Relaxed structures from a DFT study of In on Sn's site beside a vacancy of S in free-standing monolayer 1T-SnS2

They can include metastable forms and reference structures, such as a clean host or a free molecule. Learned potentials proposed many of the starting structures, and made any amorphous part.

A slab (InS71Sn35, charge +2, net moment 1 μB), relaxed in r2SCAN+rVV10:
107
Lattice="21.931 0 0 -10.9655 18.9928 0 0 0 19" pbc="T T F"
S 3.799 4.303 7.948
S 18.133 4.304 7.947
S 10.967 16.695 7.905
S 1.831 1.113 8.061
S 5.5 1.061 8.105
S 12.785 1.055 8.15
S 16.432 1.062 8.101
S 20.102 1.112 8.058
S 0.001 4.163 8.076
S 7.352 4.219 8.113
S 10.966 4.213 8.143
S 14.58 4.22 8.113
S -1.831 7.382 8.098
S 1.832 7.382 8.097
S 5.508 7.41 8.096
S 9.147 7.381 8.115
S 12.785 7.381 8.116
S 16.424 7.411 8.098
S 7.304 10.542 8.105
S 10.966 10.532 8.092
S 14.627 10.542 8.108
S -3.65 10.551 8.134
S -0.001 10.551 8.139
S 3.65 10.551 8.131
S -5.469 13.706 8.117
S 1.821 13.712 8.148
S 5.468 13.706 8.111
S 9.114 13.665 8.059
S 12.819 13.665 8.061
S -7.289 16.886 8.057
S -3.642 16.885 8.133
S 3.642 16.885 8.129
S 7.29 16.886 8.053
S 9.145 1.055 8.152
S -1.823 13.712 8.15
S -0.001 16.882 8.157
Sn 2.051 3.271 9.279
Sn 19.883 3.271 9.276
In 10.966 18.777 9.262
Sn 0.001 6.34 9.545
Sn 3.696 6.376 9.537
Sn 18.237 6.375 9.538
Sn 10.966 12.645 9.539
Sn 9.136 15.792 9.471
Sn 12.795 15.792 9.474
Sn -7.307 18.974 9.543
Sn 7.308 18.974 9.538
Sn 5.548 3.165 9.561
Sn 9.155 3.164 9.622
Sn 12.777 3.164 9.621
Sn 16.384 3.164 9.559
Sn 7.331 6.34 9.577
Sn 10.966 6.333 9.598
Sn 14.601 6.34 9.577
Sn -1.828 9.501 9.597
Sn 1.828 9.501 9.595
Sn 5.496 9.507 9.584
Sn 9.142 9.497 9.572
Sn 12.789 9.497 9.574
Sn 16.436 9.506 9.587
Sn 7.313 12.647 9.569
Sn 14.618 12.646 9.574
Sn -3.655 12.658 9.618
Sn 0 12.659 9.634
Sn 3.655 12.659 9.614
Sn -5.481 15.822 9.566
Sn -1.826 15.823 9.618
Sn 1.825 15.823 9.616
Sn 5.481 15.822 9.561
Sn -3.646 18.982 9.606
Sn 0 18.983 9.63
Sn 3.646 18.982 9.602
S 18.347 2.144 10.948
S -1.817 5.17 10.936
S 1.819 5.171 10.937
S -9.172 17.944 10.934
S 9.171 17.943 10.931
S 3.587 2.145 10.952
S 5.466 5.267 11.015
S 16.466 5.266 11.015
S 9.146 11.607 11.031
S 12.784 11.607 11.034
S -7.332 14.787 11.01
S 7.332 14.786 11.005
S 10.965 14.776 10.97
S -5.508 17.941 11.044
S 5.508 17.941 11.04
S 7.294 2.106 11.072
S 10.966 2.104 11.095
S 14.638 2.105 11.07
S 9.132 5.28 11.071
S 12.8 5.279 11.071
S -3.649 8.415 11.054
S 0.001 8.399 11.051
S 3.65 8.417 11.052
S 7.312 8.437 11.052
S 10.965 8.445 11.054
S 14.619 8.436 11.054
S -5.492 11.6 11.065
S -1.829 11.588 11.084
S 1.831 11.589 11.082
S 5.492 11.602 11.06
S -3.671 14.775 11.069
S 0.001 14.767 11.091
S 3.671 14.775 11.065
S -1.836 17.932 11.093
S 1.838 17.931 11.09

A slab (InS71Sn35, charge +2, net moment 1 μB), relaxed in r2SCAN+rVV10:
107
Lattice="21.931 0 0 -10.9655 18.9928 0 0 0 19" pbc="T T F"
S 3.813 4.31 7.903
S 18.122 4.31 7.901
S 10.967 16.679 7.914
S 1.831 1.102 8.02
S 20.103 1.101 8.018
S 0.002 4.169 8.012
S 5.509 1.057 8.078
S 9.151 1.056 8.141
S 12.783 1.055 8.14
S 16.426 1.056 8.076
S 7.362 4.226 8.098
S 10.967 4.22 8.139
S 14.572 4.225 8.095
S -1.835 7.395 8.058
S 1.839 7.395 8.059
S 5.52 7.422 8.087
S 9.153 7.391 8.128
S 12.78 7.391 8.126
S 16.415 7.422 8.083
S 7.314 10.55 8.135
S 10.966 10.538 8.129
S 14.62 10.55 8.13
S -3.656 10.561 8.132
S 0.003 10.563 8.129
S 3.661 10.561 8.137
S -5.473 13.703 8.133
S 5.477 13.702 8.137
S 9.117 13.66 8.096
S 12.816 13.66 8.094
S -7.289 16.872 8.056
S -3.64 16.877 8.132
S 3.644 16.876 8.133
S 7.293 16.87 8.056
S -1.822 13.712 8.158
S 1.828 13.712 8.16
S 0.002 16.878 8.16
Sn 2.053 3.27 9.212
Sn 19.882 3.27 9.21
In 10.967 18.779 9.244
Sn 5.551 3.164 9.528
Sn 16.384 3.164 9.524
Sn 0.002 6.342 9.489
Sn 3.697 6.376 9.502
Sn 18.238 6.376 9.5
Sn 9.138 15.794 9.495
Sn 12.797 15.794 9.494
Sn -7.306 18.975 9.512
Sn 7.31 18.976 9.511
Sn 9.156 3.164 9.614
Sn 12.778 3.164 9.612
Sn 7.333 6.34 9.575
Sn 10.967 6.334 9.61
Sn 14.602 6.34 9.57
Sn -1.826 9.502 9.575
Sn 1.83 9.502 9.578
Sn 5.497 9.506 9.595
Sn 9.144 9.497 9.606
Sn 12.791 9.497 9.603
Sn 16.438 9.507 9.589
Sn 7.314 12.647 9.611
Sn 10.968 12.644 9.585
Sn 14.621 12.647 9.606
Sn -3.653 12.659 9.629
Sn 0.002 12.66 9.639
Sn 3.656 12.659 9.634
Sn -5.478 15.823 9.574
Sn -1.823 15.823 9.623
Sn 1.827 15.823 9.624
Sn 5.482 15.823 9.576
Sn -3.643 18.982 9.591
Sn 0.002 18.982 9.624
Sn 3.648 18.981 9.59
S 3.579 2.153 10.905
S 18.355 2.154 10.903
S -1.812 5.164 10.878
S 1.815 5.163 10.88
S -9.168 17.961 10.922
S 9.172 17.962 10.921
S 5.458 5.261 10.989
S 16.476 5.262 10.986
S -3.64 8.405 11.034
S 0.001 8.387 11.019
S 3.642 8.404 11.038
S -7.326 14.793 11.028
S 7.331 14.794 11.031
S 10.968 14.786 11
S -5.511 17.953 11.032
S 5.515 17.954 11.032
S 7.289 2.108 11.053
S 10.968 2.104 11.088
S 14.646 2.109 11.051
S 9.13 5.274 11.07
S 12.806 5.274 11.068
S 7.306 8.428 11.066
S 10.968 8.437 11.077
S 14.63 8.428 11.062
S -5.482 11.595 11.08
S -1.825 11.578 11.083
S 1.827 11.578 11.086
S 5.486 11.595 11.085
S 9.146 11.605 11.072
S 12.791 11.605 11.07
S -3.667 14.778 11.078
S 0.001 14.768 11.099
S 3.671 14.779 11.081
S -1.837 17.937 11.087
S 1.841 17.938 11.088

A slab (InS71Sn35, charge +1), relaxed in r2SCAN+rVV10:
107
Lattice="21.931 0 0 -10.9655 18.9928 0 0 0 19" pbc="T T F"
S 3.798 4.304 7.923
S 18.13 4.302 7.946
S 10.963 16.7 7.998
S 5.49 1.05 8.099
S 1.814 1.095 8.091
S 9.145 1.05 8.129
S 12.793 1.051 8.141
S 16.442 1.051 8.125
S 20.112 1.098 8.108
S -0.005 4.166 8.057
S 7.351 4.223 8.087
S 10.969 4.22 8.123
S 14.584 4.222 8.108
S -1.838 7.381 8.079
S 1.833 7.382 8.071
S 5.512 7.417 8.079
S 9.151 7.394 8.111
S 12.785 7.393 8.119
S 16.419 7.414 8.095
S -3.658 10.546 8.125
S -0.001 10.544 8.118
S 10.967 10.549 8.13
S 14.618 10.55 8.129
S 3.657 10.55 8.122
S 7.314 10.554 8.126
S -5.479 13.708 8.128
S -1.824 13.709 8.134
S 1.826 13.711 8.139
S 5.48 13.712 8.137
S 9.122 13.684 8.129
S 12.808 13.682 8.125
S -7.305 16.876 8.096
S -3.649 16.874 8.123
S 0.003 16.875 8.14
S 3.653 16.877 8.14
S 7.303 16.88 8.113
Sn 2.052 3.263 9.252
Sn 19.879 3.263 9.273
In 10.966 18.776 9.37
Sn 5.551 3.159 9.532
Sn 0 6.339 9.518
Sn 3.697 6.374 9.511
Sn 18.235 6.374 9.529
Sn 9.156 3.162 9.587
Sn 12.775 3.163 9.6
Sn 16.38 3.16 9.56
Sn 7.332 6.34 9.558
Sn 10.965 6.334 9.589
Sn 14.599 6.341 9.576
Sn -1.829 9.503 9.578
Sn 1.829 9.503 9.573
Sn 5.496 9.509 9.582
Sn 9.142 9.501 9.594
Sn 12.789 9.501 9.598
Sn 16.435 9.509 9.59
Sn -3.655 12.663 9.597
Sn 0 12.661 9.602
Sn 3.655 12.662 9.601
Sn 7.31 12.655 9.604
Sn 10.966 12.656 9.599
Sn 14.621 12.655 9.6
Sn -5.481 15.822 9.583
Sn -1.826 15.82 9.603
Sn 1.826 15.82 9.611
Sn 5.482 15.822 9.6
Sn 9.135 15.804 9.572
Sn 12.797 15.803 9.563
Sn -7.309 18.972 9.566
Sn -3.645 18.979 9.583
Sn 0 18.982 9.605
Sn 3.646 18.979 9.606
Sn 7.309 18.972 9.589
S 3.6 2.166 10.942
S -1.812 5.172 10.92
S 1.818 5.169 10.906
S 7.303 2.113 11.045
S 18.333 2.166 10.967
S 5.467 5.266 10.985
S 9.13 5.274 11.046
S 16.464 5.27 11.008
S -3.642 8.414 11.04
S 0.002 8.396 11.024
S 3.643 8.41 11.029
S 7.304 8.428 11.046
S -7.31 14.779 11.05
S -9.141 17.962 10.993
S -5.484 17.951 11.043
S 9.148 17.96 11.004
S 10.961 2.108 11.07
S 14.624 2.113 11.067
S 12.795 5.276 11.057
S 10.964 8.434 11.06
S 14.625 8.432 11.057
S -5.477 11.599 11.067
S -1.825 11.589 11.061
S 1.824 11.586 11.06
S 5.477 11.594 11.067
S 9.138 11.598 11.07
S 12.794 11.601 11.07
S -3.659 14.771 11.063
S -0.002 14.764 11.074
S 3.657 14.768 11.073
S 7.313 14.776 11.06
S 10.968 14.776 11.051
S -1.831 17.936 11.066
S 1.825 17.935 11.077
S 5.484 17.949 11.065

A slab (InS71Sn35, net moment 1 μB), relaxed in r2SCAN+rVV10:
107
Lattice="21.931 0 0 -10.9655 18.9928 0 0 0 19" pbc="T T F"
S 3.817 4.333 7.888
S 10.947 16.664 7.916
S 1.8 1.122 7.97
S 5.494 1.065 8.028
S 20.025 1.057 8.044
S 0.015 4.257 8.011
S -7.311 16.871 8.01
S 9.146 1.06 8.099
S 12.791 1.055 8.137
S 16.424 1.059 8.146
S 7.364 4.235 8.071
S 10.991 4.221 8.132
S -1.847 7.391 8.12
S 1.831 7.406 8.082
S 5.517 7.425 8.083
S 9.164 7.389 8.121
S 12.812 7.374 8.15
S -3.658 10.544 8.126
S 7.316 10.544 8.126
S 10.975 10.531 8.126
S 14.631 10.524 8.129
S -0.009 10.554 8.114
S 3.66 10.554 8.12
S -5.483 13.702 8.089
S -1.831 13.712 8.108
S 1.82 13.713 8.118
S 5.473 13.701 8.12
S 9.114 13.666 8.101
S 12.808 13.66 8.081
S -3.652 16.878 8.071
S -0.004 16.881 8.112
S 3.637 16.879 8.12
S 7.278 16.866 8.086
S 14.642 4.214 8.168
S 18.297 4.21 8.189
S 16.46 7.366 8.162
Sn 2.005 3.299 9.153
In 10.913 18.799 9.216
Sn 3.62 0.001 9.452
Sn 5.528 3.168 9.484
Sn -0.008 6.333 9.547
Sn 3.684 6.381 9.511
Sn -5.498 15.834 9.52
Sn 9.124 15.807 9.526
Sn 12.779 15.816 9.485
Sn -3.664 18.987 9.529
Sn 16.446 3.142 9.65
Sn 20.082 3.134 9.614
Sn 9.154 3.163 9.573
Sn 12.798 3.157 9.615
Sn -3.646 6.329 9.64
Sn 7.332 6.34 9.558
Sn 10.98 6.328 9.605
Sn 14.632 6.322 9.633
Sn -5.48 9.493 9.606
Sn -1.827 9.497 9.589
Sn 1.825 9.507 9.571
Sn 5.495 9.509 9.587
Sn 9.148 9.496 9.598
Sn 12.801 9.49 9.606
Sn -3.661 12.664 9.574
Sn -0.006 12.664 9.581
Sn 3.651 12.664 9.587
Sn 7.309 12.654 9.591
Sn 10.966 12.654 9.57
Sn 14.62 12.655 9.568
Sn -1.836 15.826 9.565
Sn 1.821 15.824 9.584
Sn 5.477 15.82 9.575
Sn -0.004 18.987 9.583
Sn 3.652 18.981 9.603
Sn 7.312 18.976 9.579
S 3.556 2.169 10.847
S 1.848 5.17 10.897
S -9.184 17.992 10.868
S 7.276 2.11 11.001
S 5.468 5.261 10.969
S 9.128 5.268 11.045
S 0.023 8.43 11.034
S 3.656 8.421 11.033
S 7.31 8.427 11.049
S -5.487 11.623 11.05
S -1.83 11.612 11.048
S 1.825 11.604 11.048
S -7.328 14.804 10.987
S -3.679 14.791 11.018
S -0.015 14.774 11.044
S 7.317 14.766 11.033
S 10.972 14.78 10.996
S -1.856 17.941 11.025
S 5.475 17.913 11.049
S 9.168 17.932 10.955
S -5.523 17.968 10.96
S 10.943 2.102 11.06
S 14.596 2.093 11.091
S 18.223 2.051 11.112
S -1.785 5.34 11.085
S 12.789 5.268 11.085
S 16.457 5.268 11.104
S 10.967 8.435 11.069
S 14.625 8.443 11.083
S -3.648 8.458 11.076
S 5.479 11.599 11.06
S 9.145 11.601 11.057
S 12.795 11.611 11.05
S 3.648 14.765 11.05
S 1.81 17.928 11.058

A slab (InS71Sn35, charge -1), relaxed in r2SCAN+rVV10:
107
Lattice="21.931 0 0 -10.9655 18.9928 0 0 0 19" pbc="T T F"
S 3.821 4.339 7.844
S 10.94 16.645 7.833
S 1.795 1.133 7.872
S 0.035 4.332 7.927
S -7.318 16.872 7.936
S 19.973 1.032 7.971
S 5.49 1.071 7.966
S 9.137 1.062 8.046
S 7.363 4.234 8.024
S 1.83 7.424 8.043
S 5.516 7.423 8.038
S -5.487 13.705 8.026
S -1.841 13.72 8.047
S 1.811 13.716 8.05
S 9.11 13.654 8.032
S 12.808 13.65 8.01
S -3.663 16.886 8.011
S 7.261 16.85 8.019
S 12.785 1.054 8.084
S 16.413 1.067 8.109
S 11.002 4.216 8.087
S -1.857 7.395 8.096
S 9.167 7.381 8.071
S 12.83 7.358 8.111
S -3.658 10.545 8.075
S 7.315 10.535 8.069
S 10.979 10.518 8.066
S 14.64 10.509 8.076
S -0.019 10.564 8.056
S 3.66 10.557 8.063
S 5.464 13.69 8.051
S -0.018 16.886 8.051
S 3.621 16.882 8.052
S 14.687 4.204 8.16
S 16.492 7.328 8.157
S 18.445 4.129 8.344
Sn 1.948 3.321 9.071
In 10.871 18.821 9.095
Sn 3.588 0.018 9.367
Sn 5.501 3.175 9.43
Sn 12.761 15.824 9.406
Sn 7.284 0.002 9.472
Sn 9.15 3.163 9.521
Sn -0.022 6.316 9.514
Sn 7.327 6.336 9.51
Sn 3.667 6.382 9.467
Sn -1.827 9.487 9.548
Sn 1.82 9.509 9.516
Sn 5.49 9.506 9.535
Sn 9.149 9.491 9.54
Sn 12.809 9.479 9.55
Sn -3.667 12.663 9.514
Sn -0.012 12.664 9.516
Sn 3.646 12.664 9.52
Sn 7.305 12.651 9.526
Sn 10.964 12.651 9.5
Sn 14.617 12.653 9.503
Sn -5.514 15.841 9.454
Sn -1.847 15.831 9.504
Sn 1.817 15.827 9.514
Sn 5.472 15.818 9.501
Sn 9.112 15.81 9.452
Sn -0.008 18.991 9.526
Sn 7.324 18.987 9.519
Sn 12.819 3.151 9.57
Sn 10.99 6.321 9.555
Sn 14.659 6.304 9.615
Sn -5.467 9.477 9.561
Sn 3.661 18.984 9.551
Sn 16.51 3.127 9.669
Sn -3.603 6.285 9.672
Sn -1.645 3 9.904
S 3.519 2.173 10.767
S -9.22 18.006 10.768
S 7.26 2.113 10.944
S 1.864 5.18 10.857
S 5.47 5.265 10.922
S -7.345 14.81 10.914
S 10.966 14.771 10.92
S 9.169 17.901 10.89
S -5.549 17.976 10.889
S 10.932 2.099 11.005
S 9.128 5.267 10.994
S 12.783 5.264 11.045
S 3.665 8.431 10.986
S 7.315 8.429 10.996
S 10.968 8.434 11.014
S 14.621 8.448 11.041
S -3.657 8.49 11.047
S 0.041 8.458 10.984
S -5.497 11.636 10.99
S -1.834 11.625 10.99
S 1.825 11.619 10.985
S 5.478 11.601 10.998
S 9.146 11.597 10.991
S 12.792 11.609 10.983
S -3.692 14.798 10.953
S -0.021 14.778 10.976
S 3.641 14.76 10.979
S 7.313 14.751 10.965
S -1.869 17.945 10.964
S 1.801 17.922 10.995
S 5.468 17.882 10.981
S 14.575 2.08 11.055
S 16.449 5.267 11.122
S 18.14 1.948 11.167
S -1.754 5.479 11.158

A slab (InS71Sn35, charge -2, net moment 1 μB), relaxed in r2SCAN+rVV10:
107
Lattice="21.931 0 0 -10.9655 18.9928 0 0 0 19" pbc="T T F"
S 10.953 16.621 7.843
S 20.005 1.034 7.939
S 1.855 1.065 7.885
S 0.007 4.427 7.925
S 5.499 1.071 8.032
S 12.815 13.641 8.046
S -7.303 16.872 7.984
S -3.646 16.891 8.042
S 7.275 16.859 8.023
S 9.142 1.061 8.082
S 12.793 1.06 8.107
S 16.422 1.073 8.108
S 7.312 4.227 8.105
S 10.986 4.219 8.129
S 3.671 4.259 8.065
S -1.856 7.424 8.129
S 1.841 7.442 8.098
S 5.484 7.384 8.115
S 9.147 7.369 8.127
S 7.307 10.524 8.108
S 10.973 10.511 8.107
S 14.638 10.511 8.118
S -3.662 10.56 8.111
S -0.009 10.58 8.091
S 3.661 10.567 8.099
S 9.112 13.642 8.055
S -5.482 13.7 8.063
S -1.833 13.724 8.074
S 1.821 13.723 8.075
S 5.474 13.696 8.074
S -0.006 16.894 8.074
S 3.634 16.892 8.067
S 14.675 4.214 8.179
S 16.481 7.344 8.182
S 12.819 7.358 8.151
S 18.403 4.169 8.295
In 10.925 18.823 9.063
Sn 3.592 0.028 9.441
Sn 1.734 3.208 9.383
Sn 12.778 15.826 9.439
Sn 7.281 0.007 9.517
Sn 18.32 0.017 9.508
Sn 5.439 3.157 9.546
Sn 10.966 12.649 9.532
Sn -3.662 12.669 9.548
Sn -0.004 12.671 9.543
Sn 3.655 12.669 9.548
Sn 14.621 12.653 9.544
Sn -5.506 15.843 9.49
Sn -1.84 15.837 9.527
Sn 1.829 15.835 9.535
Sn 5.489 15.831 9.515
Sn 9.129 15.818 9.46
Sn 10.963 0.005 9.552
Sn 14.644 0.001 9.564
Sn 9.131 3.16 9.568
Sn 12.82 3.155 9.598
Sn -0.009 6.333 9.552
Sn 3.626 6.338 9.571
Sn 7.297 6.319 9.583
Sn 10.977 6.318 9.6
Sn 14.659 6.306 9.643
Sn -5.466 9.481 9.601
Sn -1.825 9.5 9.585
Sn 1.825 9.51 9.564
Sn 5.477 9.491 9.579
Sn 9.139 9.481 9.583
Sn 12.806 9.477 9.593
Sn 7.308 12.65 9.553
Sn 16.531 3.137 9.667
Sn -3.597 6.297 9.676
Sn -1.593 3.062 9.763
S -9.22 17.975 10.815
S 10.967 14.768 10.943
S -5.525 17.945 10.938
S 9.199 17.928 10.869
S 3.642 2.066 10.962
S 7.287 2.103 11.003
S 10.952 2.097 11.037
S 1.825 5.327 11.027
S 5.471 5.268 11.03
S 9.134 5.267 11.048
S 7.316 8.432 11.049
S 0.022 8.48 11.028
S 3.669 8.454 11.043
S -5.494 11.637 11.03
S -1.832 11.643 11.024
S 1.831 11.637 11.019
S 5.487 11.618 11.029
S 9.145 11.6 11.024
S 12.79 11.608 11.023
S -7.342 14.794 10.955
S -3.677 14.791 10.985
S -0.009 14.786 10.999
S 3.657 14.773 10.998
S 7.329 14.765 10.978
S -1.851 17.942 10.994
S 1.821 17.932 11.013
S 5.495 17.901 10.984
S 18.194 1.967 11.134
S 14.604 2.088 11.065
S 12.788 5.265 11.079
S 16.458 5.27 11.133
S 10.966 8.432 11.058
S 14.62 8.443 11.079
S -3.664 8.485 11.082
S -1.771 5.451 11.157

A slab (InS71Sn35, charge -2, net moment 1 μB), relaxed in HSE06:
107
Lattice="21.9573 0 0 -10.9787 19.0156 0 0 0 19" pbc="T T F"
S 10.964 16.613 7.822
S 20.007 1.029 7.932
S 1.872 1.06 7.858
S 0.003 4.458 7.95
S 5.511 1.078 8.027
S 12.83 13.649 8.049
S -7.307 16.883 7.974
S -3.651 16.908 8.035
S 7.276 16.867 8.02
S 9.154 1.068 8.08
S 12.806 1.066 8.108
S 16.435 1.079 8.115
S 7.324 4.236 8.121
S 11 4.228 8.144
S 3.702 4.286 8.068
S 5.493 7.401 8.14
S 1.845 7.462 8.124
S 7.317 10.532 8.126
S 10.987 10.517 8.125
S 14.654 10.518 8.136
S -3.668 10.571 8.129
S -0.011 10.593 8.107
S 3.667 10.579 8.115
S -5.489 13.714 8.065
S -1.837 13.739 8.076
S 1.822 13.739 8.079
S 5.478 13.708 8.079
S 9.122 13.65 8.06
S -0.007 16.913 8.069
S 3.634 16.909 8.065
S 14.692 4.221 8.204
S -1.863 7.443 8.161
S 9.159 7.378 8.15
S 12.835 7.367 8.177
S 16.502 7.354 8.216
S 18.417 4.182 8.337
In 10.933 18.833 8.984
Sn 1.762 3.232 9.34
Sn 3.594 0.03 9.41
Sn 9.135 15.834 9.441
Sn 12.794 15.844 9.415
Sn 7.289 0.006 9.494
Sn 10.975 0.005 9.531
Sn 14.659 0 9.549
Sn 18.339 0.013 9.492
Sn 5.451 3.159 9.545
Sn -3.669 12.687 9.539
Sn -0.006 12.689 9.535
Sn 3.658 12.686 9.541
Sn 7.317 12.665 9.546
Sn 10.979 12.663 9.525
Sn 14.636 12.669 9.536
Sn 5.492 15.847 9.498
Sn -5.513 15.862 9.467
Sn -1.844 15.857 9.506
Sn 1.83 15.855 9.516
Sn 9.143 3.164 9.56
Sn 12.832 3.158 9.595
Sn -0.009 6.346 9.573
Sn 7.306 6.327 9.591
Sn 10.99 6.325 9.608
Sn 3.63 6.357 9.584
Sn -5.475 9.496 9.608
Sn -1.829 9.516 9.593
Sn 1.827 9.528 9.567
Sn 5.485 9.507 9.585
Sn 9.151 9.492 9.589
Sn 12.82 9.488 9.6
Sn 16.543 3.136 9.681
Sn -3.6 6.312 9.704
Sn 14.677 6.313 9.658
Sn -1.619 3.071 9.804
S 9.213 17.94 10.824
S -9.239 17.996 10.758
S 3.668 2.056 10.93
S -7.351 14.817 10.921
S 7.336 14.782 10.95
S 10.981 14.788 10.909
S -5.533 17.961 10.896
S 7.307 2.099 10.977
S 10.96 2.096 11.01
S 14.602 2.082 11.048
S 1.837 5.35 11.02
S 5.481 5.272 11.018
S 9.145 5.268 11.036
S 7.326 8.446 11.04
S 0.025 8.513 11.022
S 3.678 8.482 11.036
S 5.495 11.636 11.011
S 9.158 11.615 11.006
S 12.804 11.624 11.005
S -5.504 11.66 11.011
S -1.837 11.666 11.005
S 1.834 11.659 11
S -3.683 14.816 10.951
S -0.011 14.81 10.968
S 3.658 14.793 10.969
S 5.495 17.91 10.952
S -1.854 17.963 10.956
S 1.818 17.95 10.979
S 18.169 1.938 11.133
S 12.799 5.267 11.07
S 16.47 5.275 11.136
S 10.978 8.444 11.05
S -3.674 8.518 11.08
S 14.634 8.458 11.073
S -1.774 5.504 11.178

A slab (InS71Sn35, charge +1), relaxed in HSE06:
107
Lattice="21.9573 0 0 -10.9787 19.0156 0 0 0 19" pbc="T T F"
S 3.821 4.322 7.928
S 18.136 4.321 7.928
S -0.001 4.175 8.047
S 10.977 16.698 7.985
S 1.826 1.106 8.08
S 5.504 1.056 8.118
S 16.451 1.056 8.118
S 20.13 1.105 8.082
S 7.366 4.235 8.122
S 14.59 4.234 8.123
S -1.843 7.398 8.085
S 1.84 7.399 8.083
S 5.526 7.432 8.11
S 16.429 7.431 8.112
S -0.002 10.562 8.14
S 3.663 10.564 8.148
S 9.131 13.691 8.145
S 12.823 13.691 8.146
S -7.309 16.894 8.106
S 3.649 16.896 8.15
S 7.305 16.894 8.105
S 9.155 1.056 8.161
S 12.799 1.056 8.161
S 10.978 4.231 8.16
S 9.162 7.406 8.155
S 12.793 7.406 8.156
S -3.666 10.564 8.151
S 7.324 10.564 8.159
S 10.978 10.559 8.167
S 14.631 10.563 8.161
S -5.487 13.723 8.156
S -1.829 13.728 8.164
S 1.825 13.728 8.163
S 5.483 13.723 8.154
S -3.652 16.896 8.151
S -0.002 16.897 8.167
Sn 2.065 3.276 9.221
Sn 19.89 3.276 9.223
In 10.977 18.793 9.314
Sn 5.561 3.165 9.541
Sn 16.394 3.164 9.541
Sn 0 6.346 9.499
Sn 3.701 6.388 9.514
Sn 18.254 6.387 9.515
Sn 9.167 3.168 9.61
Sn 12.789 3.168 9.61
Sn 10.977 6.344 9.618
Sn 7.34 6.351 9.584
Sn 14.614 6.351 9.585
Sn -1.832 9.516 9.579
Sn 1.829 9.517 9.578
Sn 5.502 9.524 9.6
Sn 9.152 9.515 9.621
Sn 12.803 9.515 9.622
Sn 16.453 9.523 9.602
Sn -3.661 12.68 9.611
Sn -0.002 12.679 9.613
Sn 3.657 12.68 9.609
Sn 7.317 12.672 9.612
Sn 10.977 12.673 9.611
Sn 14.637 12.672 9.614
Sn -5.489 15.843 9.59
Sn -1.83 15.841 9.617
Sn 1.826 15.84 9.616
Sn 5.486 15.842 9.588
Sn 9.142 15.822 9.554
Sn 12.812 15.822 9.555
Sn -7.319 18.998 9.554
Sn -3.651 19.003 9.595
Sn -0.002 19.006 9.617
Sn 3.647 19.003 9.595
Sn 7.315 18.996 9.555
S 3.597 2.174 10.912
S 18.358 2.173 10.913
S -1.818 5.169 10.873
S 1.817 5.17 10.872
S 7.308 2.116 11.044
S 14.647 2.115 11.045
S 5.465 5.273 10.981
S 16.491 5.271 10.982
S -3.645 8.42 11.024
S -0.001 8.398 11.003
S 3.643 8.421 11.023
S -7.324 14.804 11.039
S 7.321 14.803 11.037
S 10.977 14.804 11.029
S -9.163 17.99 10.951
S -5.499 17.977 11.029
S 5.495 17.976 11.029
S 9.159 17.988 10.951
S 10.977 2.11 11.07
S 9.139 5.281 11.058
S 12.816 5.281 11.058
S 7.309 8.441 11.055
S 10.977 8.448 11.072
S 14.646 8.441 11.057
S -5.484 11.614 11.065
S -1.827 11.601 11.054
S 1.825 11.601 11.053
S 5.481 11.615 11.063
S 9.146 11.621 11.071
S 12.807 11.621 11.072
S -3.666 14.792 11.059
S -0.001 14.784 11.07
S 3.663 14.792 11.058
S -1.835 17.959 11.065
S 1.832 17.959 11.064
